Relaxed crystal structures

Hg2TeO3 (Pma2), relaxed in r2SCAN+rVV10:
{"group": "Pma2", "cell": {"a": 11.257, "b": 5.842, "c": 3.546}, "sites": [["Hg", "4d", 0.0606, 0.1849, 0], ["Te", "2c", 0.25, 0.5612, 0.4168], ["O", "2c", 0.25, 0.2491, 0.5209], ["O", "4d", 0.1244, 0.5339, 0.0531]]}

Ba2TeO3 (Imm2), relaxed in r2SCAN+rVV10:
{"group": "Imm2", "cell": {"a": 4.028, "b": 13.376, "c": 4.445}, "sites": [["Ba", "4d", 0, 0.3541, 0], ["Te", "2a", 0, 0, -0.0018], ["O", "2a", 0, 0, 0.4437], ["O", "4d", 0, 0.1657, 0.0202]]}

Ba2TeCl3 (P-1), relaxed in r2SCAN+rVV10:
{"group": "P-1", "cell": {"a": 7.085, "b": 7.241, "c": 8.753, "alpha": 74.64, "beta": 68.96, "gamma": 87.47}, "sites": [["Ba", "2i", 0.1543, 0.4475, 0.2376], ["Ba", "2i", 0.3292, 0.0955, 0.7817], ["Te", "2i", 0.4082, 0.5954, 0.6246], ["Cl", "2i", 0.0069, 0.7967, 0.3819], ["Cl", "2i", 0.0192, 0.7537, 0.9611], ["Cl", "2i", 0.4948, 0.2378, 0.0188]]}

Ba2TeCl3 (P1), relaxed in r2SCAN+rVV10:
{"group": "P1", "cell": {"a": 7.998, "b": 4.838, "c": 9.951, "alpha": 86.1, "beta": 87.23, "gamma": 95.8}, "sites": [["Ba", "1a", 0.25, 0.23, 0.088], ["Ba", "1a", 0.758, 0.3402, 0.3813], ["Ba", "1a", 0.7604, 0.756, 0.8768], ["Ba", "1a", 0.2641, 0.8246, 0.6442], ["Te", "1a", 0.1836, 0.3503, 0.4213], ["Te", "1a", 0.4366, 0.731, 0.3036], ["Cl", "1a", 0.658, 0.222, 0.0687], ["Cl", "1a", 0.875, 0.8462, 0.5613], ["Cl", "1a", 0.3782, 0.7651, 0.9227], ["Cl", "1a", 0.0428, 0.2808, 0.8193], ["Cl", "1a", 0.5551, 0.3131, 0.6775], ["Cl", "1a", 0.9733, 0.7303, 0.1383]]}

La2O3Te (Immm), relaxed in r2SCAN+rVV10:
{"group": "Immm", "cell": {"a": 4.014, "b": 4.339, "c": 12.729}, "sites": [["La", "4i", 0, 0, 0.157], ["O", "2b", 0, 0.5, 0.5], ["O", "4j", 0.5, 0, 0.2511], ["Te", "2c", 0.5, 0.5, 0]]}

La2O3Te (Cc), relaxed in r2SCAN+rVV10:
{"group": "Cc", "cell": {"a": 13.96, "b": 4.242, "c": 8.218, "beta": 107.15}, "sites": [["La", "4a", 0.157, 0.4977, 0.3285], ["La", "4a", 0.8324, 0.4981, 0.1663], ["Te", "4a", -0.0053, 0.0099, 0.0003], ["O", "4a", -0.0054, 0.2379, 0.2392], ["O", "4a", 0.2424, 0.003, 0.3712], ["O", "4a", 0.247, 0.5039, 0.1235]]}

La2O3Te (Cmm2), relaxed in r2SCAN+rVV10:
{"group": "Cmm2", "cell": {"a": 5.828, "b": 13.065, "c": 6.052}, "sites": [["La", "4e", 0, 0.155, 0], ["La", "4e", 0, 0.3341, 0.4899], ["O", "4c", 0.25, 0.25, 0.2404], ["O", "4c", 0.25, 0.25, 0.7381], ["O", "4d", 0.2567, 0, 0.1207], ["Te", "2a", 0, 0, 0.5614], ["Te", "2b", 0, 0.5, 0.9013]]}

La2TeS3 (Pma2), relaxed in r2SCAN+rVV10:
{"group": "Pma2", "cell": {"a": 8.412, "b": 4.19, "c": 8.506}, "sites": [["La", "2a", 0, 0, 0], ["La", "2c", 0.25, 0.4674, 0.4164], ["Te", "2b", 0, 0.5, 0.7093], ["S", "2a", 0, 0, 0.3404], ["S", "2c", 0.25, 0.4902, 0.0739], ["S", "2c", 0.25, 0.888, 0.7042]]}

Ba2TeS3 (Pmc21), relaxed in r2SCAN+rVV10:
{"group": "Pmc2_1", "cell": {"a": 8.349, "b": 6.587, "c": 6.514}, "sites": [["Ba", "4c", 0.2617, 0.2675, 0], ["Te", "2a", 0, 0.8656, 0.0962], ["S", "2a", 0, 0.5984, 0.8341], ["S", "2b", 0.5, 0.8709, 0.8806], ["S", "2b", 0.5, 0.6422, 0.1097]]}

Ba2TeSe3 (Pc), relaxed in r2SCAN+rVV10:
{"group": "Pc", "cell": {"a": 10.021, "b": 4.999, "c": 9.413, "beta": 117.73}, "sites": [["Ba", "2a", 0.992, 0.1002, 0.25], ["Ba", "2a", 0.512, 0.6498, 0.2546], ["Te", "2a", 0.1603, 0.3918, 0.0415], ["Se", "2a", 0.3496, 0.13, 0.9757], ["Se", "2a", 0.6585, 0.8548, 0.0208], ["Se", "2a", 0.8447, 0.6142, 0.9711]]}

Ba2TeSe3 (P21), relaxed in r2SCAN+rVV10:
{"group": "P2_1", "cell": {"a": 10.001, "b": 4.998, "c": 9.438, "beta": 117.87}, "sites": [["Ba", "2a", 0.7334, 0.13, 0.0016], ["Ba", "2a", 0.7483, 0.8808, 0.4939], ["Te", "2a", 0.9084, 0.3844, 0.7881], ["Se", "2a", 0.0992, 0.123, 0.7234], ["Se", "2a", 0.4067, 0.8726, 0.7698], ["Se", "2a", 0.593, 0.6302, 0.7206]]}

Ba2TeSe3 (P1), relaxed in r2SCAN+rVV10:
{"group": "P1", "cell": {"a": 5.598, "b": 5.594, "c": 9.468, "alpha": 115.06, "beta": 114.78, "gamma": 53.18}, "sites": [["Ba", "1a", 0.87, 0.13, 0.257], ["Ba", "1a", 0.116, 0.8689, 0.7388], ["Te", "1a", 0.7729, 0.5282, 0.027], ["Se", "1a", 0.2298, 0.4617, 0.9652], ["Se", "1a", 0.5198, 0.7867, 0.5231], ["Se", "1a", 0.4652, 0.208, 0.4714]]}

K2TeSe3 (Cc), relaxed in r2SCAN+rVV10:
{"group": "Cc", "cell": {"a": 7.704, "b": 13.248, "c": 8.312, "beta": 106.84}, "sites": [["K", "4a", 0.0059, 0.4158, 0.2504], ["K", "4a", 0, 0.7441, 0.25], ["Te", "4a", 0.033, 0.0765, 0.3541], ["Se", "4a", 0.224, 0.2275, 0.4794], ["Se", "4a", 0.2236, 0.9291, 0.4924], ["Se", "4a", 0.7825, 0.0794, 0.4938]]}

Ba2TeSe3 (C2), relaxed in r2SCAN+rVV10:
{"group": "C2", "cell": {"a": 10.976, "b": 6.736, "c": 10.961, "beta": 103.29}, "sites": [["Ba", "2a", 0, 0.99, 0], ["Ba", "2b", 0, 0.525, 0.5], ["Ba", "4c", 0.2642, 0.51, 0.257], ["Te", "4c", 0.0565, 0.4066, 0.8169], ["Se", "4c", 0.205, 0.6595, 0.9519], ["Se", "4c", 0.5713, 0.3782, 0.3129], ["Se", "4c", 0.6855, 0.6455, 0.4359]]}
